Relaxed surfaces of WSi2 (I4/mmm)

Miller indices refer to the conventional cell with roughly a = 3.2 Å, c = 7.8 Å. A slab's termination, or an adsorbate's site, needn't be the most stable one. Unless it was free, the lattice is the bulk crystal's, which may come from another functional.

A (110) slab (14 Si and 7 W atoms), relaxed in PBEsol:
21
Lattice="4.5163 0 0 -2.2451 3.9187 0 0 0 28.328" pbc="T T F"
Si 2.227 1.327 7.331
Si 0.044 2.592 7.331
W 0 0 7.487
Si 3.396 0.65 9.612
Si -1.124 3.269 9.612
W 1.136 1.959 9.669
W 0 0 11.91
Si 2.262 1.307 11.893
Si 0.009 2.612 11.893
Si 3.393 0.651 14.164
W 1.136 1.959 14.164
Si -1.122 3.268 14.164
W 0 0 16.418
Si 2.262 1.307 16.435
Si 0.009 2.612 16.435
Si 3.396 0.65 18.716
W 1.136 1.959 18.659
Si -1.124 3.269 18.716
W 0 0 20.841
Si 2.227 1.327 20.997
Si 0.044 2.592 20.997

A (101) slab (10 Si and 5 W atoms), relaxed in PBEsol:
15
Lattice="3.2027 0 0 -1.6014 4.2229 0 0 0 28.577" pbc="T T F"
Si 1.601 0.496 7.472
W 1.601 2.947 8.439
Si 0 1.171 9.304
Si 0 3.588 10.319
W 1.601 1.779 11.346
Si 1.601 4.197 12.308
Si 0 2.383 13.296
W 1.601 0.579 14.288
Si 1.601 2.999 15.281
Si 0 1.184 16.269
W 0 3.602 17.231
Si 1.601 1.794 18.258
Si 1.601 4.211 19.273
W 0 2.435 20.138
Si 1.601 0.663 21.105

A (001) slab (8 Si and 4 W atoms), relaxed in PBEsol:
12
Lattice="3.2027 0 0 0 3.2027 0 0 0 29.0484" pbc="T T F"
Si 0 0 7.429
W 1.601 1.601 8.69
Si 0 0 9.959
Si 1.601 1.601 11.254
W 0 0 12.567
Si 1.601 1.601 13.857
Si 0 0 15.191
W 1.601 1.601 16.481
Si 0 0 17.794
Si 1.601 1.601 19.089
W 0 0 20.358
Si 1.601 1.601 21.619

A (103) slab (16 Si and 8 W atoms), relaxed in PBEsol:
24
Lattice="3.2027 0 0 -1.6014 6.1926 0 0 0 28.9012" pbc="T T F"
Si 1.601 5.375 7.308
Si 0 3.18 7.397
W 1.601 1.209 7.489
Si 0 0.785 9.387
Si 1.601 2.839 9.382
W 0 4.896 9.368
Si 1.601 0.363 11.416
W 0 2.428 11.436
Si 1.601 4.486 11.396
Si 1.601 2.02 13.431
Si 0 4.092 13.443
W 1.601 6.151 13.435
Si 0 1.612 15.47
W 1.601 3.674 15.466
Si 0 5.733 15.458
W 1.601 1.204 17.465
Si 0 3.269 17.485
Si 1.601 5.339 17.505
Si 0 0.793 19.52
Si 1.601 2.847 19.515
W 0 4.929 19.533
W 0 2.423 21.412
Si 1.601 0.452 21.505
Si 1.601 4.45 21.593
